Relaxed structures: BaCaZnSb2

In BaCaZnSb2, one Sb atom in 12 (8-fold site) was replaced by Ge, Te or Bi. All runs used one cell of 30 atoms, in which the atoms and the lattice relaxed.

BaCaZnSb2 (started in Cmc21), relaxed in HSE06:
{"group": "Cc", "cell": {"a": 4.664, "b": 18.364, "c": 7.416, "beta": 90.01}, "sites": [["Ba", "4a", 0.5, 0.2988, 0.5097], ["Ca", "4a", 0.5, 0.4825, 0.2252], ["Sb", "4a", 0, 0.1579, 0.4792], ["Sb", "4a", 0.5, 0.0588, 0.0058], ["Zn", "4a", 0, 0.4114, 0.882]]}

Ge substituting for Sb (8-fold site) in BaCaZnSb2 (Cmc21), 1 in 12, relaxed in r2SCAN:
30
Lattice="4.6276 0.0056 -7.3831 -6.9417 9.1536 -0.0072 6.9424 9.154 -0.0064" pbc="T T T"
Sb 2.302 12.049 -7.257
Sb 6.958 12.045 -7.251
Sb 4.625 2.861 -7.227
Zn 4.626 10.607 -6.72
Zn 0.014 10.768 -6.526
Zn 9.245 10.756 -6.523
Ca 2.368 8.845 -5.412
Ca 6.875 8.845 -5.415
Ca -2.302 8.866 -5.376
Ba -0.001 3.693 -3.762
Sb 0.016 10.23 -3.755
Sb 4.62 10.237 -3.757
Sb 2.306 1.067 -3.74
Ba 4.624 3.693 -3.719
Ba 2.319 12.853 -3.75
Sb -2.296 6.307 -3.532
Sb 2.301 6.305 -3.529
Sb 6.937 6.298 -3.533
Zn 4.614 7.567 -2.823
Zn 2.322 16.704 -2.835
Zn 0.006 7.546 -2.6
Ca -2.263 9.438 -1.671
Ca 2.275 9.441 -1.671
Ca 6.932 9.452 -1.701
Sb -4.623 8.08 -0.057
Ge -0.001 8.114 -0.054
Ba 0.004 14.605 -0.05
Ba -2.251 5.521 -0.049
Ba 2.248 5.519 -0.046
Sb 4.623 8.072 -0.039

Ge substituting for Sb (8-fold site) in BaCaZnSb2 (Cmc21), 1 in 12, relaxed in PBEsol:
30
Lattice="4.5881 0.0012 -7.2555 -6.8824 9.0108 -0.0016 6.8831 9.0112 -0.0009" pbc="T T T"
Sb 4.586 2.82 -7.114
Sb 2.281 11.873 -7.135
Sb 6.899 11.869 -7.131
Zn 4.587 10.46 -6.587
Zn 0.015 10.6 -6.412
Zn 9.164 10.59 -6.409
Ca -2.285 8.744 -5.277
Ca 2.349 8.719 -5.312
Ca 6.817 8.718 -5.312
Sb 2.287 1.066 -3.652
Ba 0.001 3.643 -3.701
Ba 4.585 3.642 -3.665
Sb 0.017 10.079 -3.663
Sb 4.58 10.098 -3.67
Ba 2.296 12.662 -3.686
Sb -2.275 6.194 -3.485
Sb 2.281 6.191 -3.48
Sb 6.877 6.185 -3.477
Zn 4.573 7.439 -2.774
Zn 2.303 16.432 -2.778
Zn 0.006 7.415 -2.563
Ca 6.871 9.283 -1.663
Ca -2.245 9.275 -1.63
Ca 2.258 9.278 -1.63
Ba -2.228 5.426 -0.056
Ba 2.226 5.424 -0.052
Sb -4.583 7.933 -0.028
Sb 4.583 7.925 -0.011
Ge 0 7.97 -0.025
Ba 0.004 14.37 -0.046

Ge substituting for Sb (8-fold site) in BaCaZnSb2 (Cmc21), 1 in 12, relaxed in HSE06:
30
Lattice="4.6601 -0.0022 -7.3614 -6.9873 9.1462 0.0045 6.9878 9.1465 0.0012" pbc="T T T"
Sb 4.659 2.865 -7.204
Sb 2.316 12.049 -7.219
Sb 7.007 12.048 -7.225
Zn 4.66 10.628 -6.71
Zn 0.015 10.767 -6.526
Zn 9.307 10.759 -6.517
Ca 2.383 8.842 -5.385
Ca 6.925 8.839 -5.389
Ca -2.316 8.859 -5.342
Sb 2.322 1.065 -3.716
Ba 0 3.676 -3.747
Ba 4.654 3.676 -3.697
Sb 0.016 10.213 -3.71
Sb 4.653 10.224 -3.72
Ba 2.335 12.827 -3.715
Sb -2.313 6.28 -3.52
Sb 2.32 6.28 -3.52
Sb 6.981 6.271 -3.524
Zn 4.647 7.533 -2.822
Zn 2.335 16.667 -2.829
Zn 0.007 7.519 -2.625
Ca 6.979 9.434 -1.679
Ca -2.287 9.42 -1.641
Ca 2.3 9.421 -1.643
Ba -2.26 5.532 -0.041
Ba 2.259 5.53 -0.036
Sb -4.66 8.066 -0.031
Ge -0.001 8.114 -0.032
Sb 4.661 8.058 -0.013
Ba 0.003 14.604 -0.028

Te substituting for Sb (8-fold site) in BaCaZnSb2 (Cmc21), 1 in 12, relaxed in r2SCAN:
30
Lattice="4.6869 -0.0094 -7.3922 -7.0322 9.1625 0.0104 7.0315 9.162 0.0123" pbc="T T T"
Sb 4.685 2.835 -7.219
Sb 2.352 11.967 -7.235
Sb 7.023 11.981 -7.232
Zn -0.011 10.764 -6.509
Zn 9.372 10.778 -6.474
Zn 4.694 11.198 -6.18
Ca -2.382 8.864 -5.39
Ca 2.407 8.915 -5.394
Ca 7.003 8.901 -5.36
Sb 2.344 1.077 -3.718
Ba 4.696 3.649 -3.741
Ba 0.013 3.684 -3.73
Sb 0.001 10.215 -3.738
Ba 2.322 12.841 -3.736
Sb 2.381 6.289 -3.563
Sb 4.684 10.275 -3.642
Sb -2.368 6.275 -3.532
Sb 7.02 6.303 -3.546
Zn 0.003 7.502 -3.277
Zn 4.703 7.543 -2.792
Zn 2.324 16.718 -2.803
Ca -2.317 9.375 -1.707
Ca 2.303 9.393 -1.694
Ca 7.044 9.441 -1.656
Ba -2.359 5.418 -0.017
Ba 2.362 5.414 -0.026
Te 0.007 7.994 -0.017
Sb -4.662 8.071 -0.008
Sb 4.653 8.073 -0.025
Ba -0.003 14.656 -0.042

Te substituting for Sb (8-fold site) in BaCaZnSb2 (Cmc21), 1 in 12, relaxed in PBEsol:
30
Lattice="4.649 -0.0009 -7.253 -6.9754 9.0048 -0.0001 6.9753 9.0047 0.0022" pbc="T T T"
Sb 0.019 7.912 -7.246
Sb 4.648 2.817 -7.104
Sb 2.334 11.785 -7.13
Sb 6.968 11.796 -7.129
Zn -0.011 10.6 -6.397
Zn 9.301 10.61 -6.368
Zn 4.656 10.9 -6.154
Ca -2.354 8.731 -5.286
Ca 2.367 8.777 -5.288
Ca 6.958 8.77 -5.263
Ba 0.011 3.635 -3.679
Ba 4.654 3.605 -3.684
Sb -0.001 10.084 -3.651
Ba 2.308 12.633 -3.694
Sb 2.324 1.089 -3.623
Sb 4.649 10.117 -3.568
Sb -2.347 6.158 -3.471
Sb 2.358 6.177 -3.499
Sb 6.964 6.183 -3.506
Zn 0.001 7.387 -3.153
Zn 4.668 7.409 -2.756
Zn 2.305 16.42 -2.773
Ca -2.314 9.209 -1.682
Ca 2.298 9.221 -1.673
Ca 6.989 9.262 -1.63
Ba -0.002 14.39 -0.075
Ba -2.339 5.324 -0.028
Ba 2.343 5.323 -0.038
Te 0.005 7.876 -0.021
Sb 4.623 7.919 -0.007

Te substituting for Sb (8-fold site) in BaCaZnSb2 (Cmc21), 1 in 12, relaxed in HSE06:
30
Lattice="4.6957 -0.0059 -7.3883 -7.0469 9.1755 0.0051 7.0463 9.175 0.009" pbc="T T T"
Sb 4.694 2.869 -7.213
Sb 2.357 12.007 -7.233
Sb 7.036 12.023 -7.231
Zn -0.012 10.793 -6.521
Zn 9.391 10.81 -6.486
Zn 4.704 11.142 -6.237
Ca -2.389 8.874 -5.378
Ca 2.4 8.922 -5.374
Ca 7.029 8.908 -5.341
Sb 2.35 1.085 -3.707
Ba 4.704 3.649 -3.745
Ba 0.015 3.681 -3.731
Sb -0.001 10.241 -3.731
Ba 2.326 12.852 -3.742
Sb 2.382 6.284 -3.556
Sb 7.035 6.294 -3.552
Sb 4.694 10.29 -3.644
Sb -2.37 6.267 -3.532
Zn 0.002 7.509 -3.28
Zn 4.713 7.543 -2.807
Zn 2.329 16.727 -2.821
Ca -2.327 9.406 -1.698
Ca 2.31 9.423 -1.684
Ca 7.059 9.471 -1.646
Ba -0.004 14.685 -0.071
Ba -2.367 5.441 -0.031
Ba 2.371 5.439 -0.036
Te 0.007 8.028 -0.009
Sb -4.675 8.077 -0.007
Sb 4.665 8.085 -0.024

Bi substituting for Sb (8-fold site) in BaCaZnSb2 (Cmc21), 1 in 12, relaxed in r2SCAN:
30
Lattice="4.6659 -0.0039 -7.4275 -6.9989 9.1787 0.0048 6.9989 9.1787 0.0048" pbc="T T T"
Sb 4.666 2.877 -7.276
Sb 2.337 12.05 -7.26
Sb 6.994 12.051 -7.259
Zn -0.003 10.788 -6.536
Zn 4.666 10.81 -6.503
Zn 9.334 10.789 -6.537
Ca -2.336 8.867 -5.396
Ca 2.315 8.874 -5.381
Ca 7.02 8.872 -5.377
Sb 2.339 1.083 -3.76
Ba -0.001 3.705 -3.775
Ba 4.671 3.71 -3.796
Sb -0.006 10.255 -3.756
Ba 2.329 12.881 -3.776
Sb 4.666 10.256 -3.748
Sb -2.341 6.295 -3.567
Sb 2.337 6.295 -3.564
Sb 7.002 6.301 -3.546
Zn -0.002 7.561 -2.87
Zn 4.666 7.568 -2.827
Zn 2.334 16.749 -2.819
Ca -2.337 9.494 -1.68
Ca 2.335 9.492 -1.677
Ca 7 9.49 -1.676
Ba -2.357 5.456 -0.076
Ba 2.358 5.456 -0.079
Ba -0.001 14.657 -0.055
Sb -4.667 8.105 -0.046
Bi 0 8.055 -0.015
Sb 4.667 8.105 -0.048

Bi substituting for Sb (8-fold site) in BaCaZnSb2 (Cmc21), 1 in 12, relaxed in PBEsol:
30
Lattice="4.6339 -0.0042 -7.2907 -6.9506 9.0261 0.0053 6.9506 9.0262 0.005" pbc="T T T"
Bi 4.634 7.891 -7.28
Sb 4.634 2.842 -7.152
Sb 2.323 11.859 -7.136
Sb 6.945 11.86 -7.135
Zn -0.003 10.616 -6.424
Zn 4.634 10.634 -6.391
Zn 9.271 10.615 -6.426
Ca -2.319 8.744 -5.295
Ca 2.297 8.752 -5.279
Ca 6.974 8.75 -5.275
Sb 2.324 1.087 -3.669
Ba -0.002 3.655 -3.71
Ba 4.639 3.66 -3.731
Sb -0.007 10.106 -3.663
Sb 4.634 10.105 -3.655
Ba 2.313 12.676 -3.71
Sb -2.325 6.181 -3.513
Sb 2.321 6.18 -3.51
Sb 6.955 6.186 -3.493
Zn -0.002 7.43 -2.828
Zn 4.635 7.436 -2.783
Zn 2.318 16.466 -2.775
Ca -2.322 9.312 -1.647
Ca 2.32 9.31 -1.645
Ca 6.953 9.31 -1.643
Ba -2.345 5.353 -0.08
Ba 2.346 5.353 -0.083
Ba -0.001 14.403 -0.058
Sb -4.636 7.95 -0.022
Sb 4.636 7.949 -0.024

Bi substituting for Sb (8-fold site) in BaCaZnSb2 (Cmc21), 1 in 12, relaxed in HSE06:
30
Lattice="4.6721 -0.005 -7.4318 -7.0089 9.1873 0.0058 7.009 9.1874 0.0067" pbc="T T T"
Sb 4.673 2.897 -7.279
Sb 2.34 12.081 -7.259
Sb 7.004 12.081 -7.26
Zn -0.003 10.813 -6.548
Zn 4.673 10.831 -6.516
Zn 9.347 10.813 -6.549
Ca -2.34 8.866 -5.389
Ca 2.317 8.871 -5.373
Ca 7.031 8.869 -5.369
Sb 2.342 1.086 -3.758
Ba -0.001 3.699 -3.783
Ba 4.677 3.705 -3.806
Sb -0.006 10.265 -3.752
Ba 2.332 12.884 -3.782
Sb 4.673 10.267 -3.745
Sb -2.344 6.282 -3.571
Sb 2.34 6.281 -3.566
Sb 7.013 6.288 -3.546
Zn -0.003 7.551 -2.875
Zn 4.672 7.559 -2.836
Zn 2.339 16.748 -2.824
Ca -2.341 9.516 -1.669
Ca 2.34 9.512 -1.667
Ca 7.01 9.508 -1.666
Ba -2.361 5.471 -0.084
Ba 2.362 5.471 -0.087
Ba -0.001 14.68 -0.058
Sb -4.674 8.11 -0.039
Bi 0 8.06 -0.008
Sb 4.674 8.11 -0.04
